Relaxed crystal structures

ThPaN2 (R-3m), relaxed in r2SCAN:
{"group": "R-3m", "cell": {"a": 3.574, "c": 17.469}, "sites": [["Pa", "3a", 0, 0, 0], ["Th", "3b", 0, 0, 0.5], ["N", "6c", 0, 0, 0.259]]}

PaIrPt2 (P4/mmm), relaxed in r2SCAN:
{"group": "P4/mmm", "cell": {"a": 4.057, "c": 4.24}, "sites": [["Pa", "1a", 0, 0, 0], ["Ir", "1c", 0.5, 0.5, 0], ["Pt", "2e", 0, 0.5, 0.5]]}

Pa2CN (P4/mmm), relaxed in r2SCAN:
{"group": "P4/mmm", "cell": {"a": 3.554, "c": 5.009}, "sites": [["Pa", "1a", 0, 0, 0], ["Pa", "1d", 0.5, 0.5, 0.5], ["C", "1c", 0.5, 0.5, 0], ["N", "1b", 0, 0, 0.5]]}

PaUN2 (P4/mmm), relaxed in r2SCAN:
{"group": "P4/mmm", "cell": {"a": 3.483, "c": 4.92}, "sites": [["Pa", "1a", 0, 0, 0], ["U", "1d", 0.5, 0.5, 0.5], ["N", "1c", 0.5, 0.5, 0], ["N", "1b", 0, 0, 0.5]]}

PaS (Fm-3m), relaxed in PBEsol:
{"group": "Fm-3m", "cell": {"a": 5.444}, "sites": [["Pa", "4a", 0, 0, 0], ["S", "4b", 0.5, 0.5, 0.5]]}
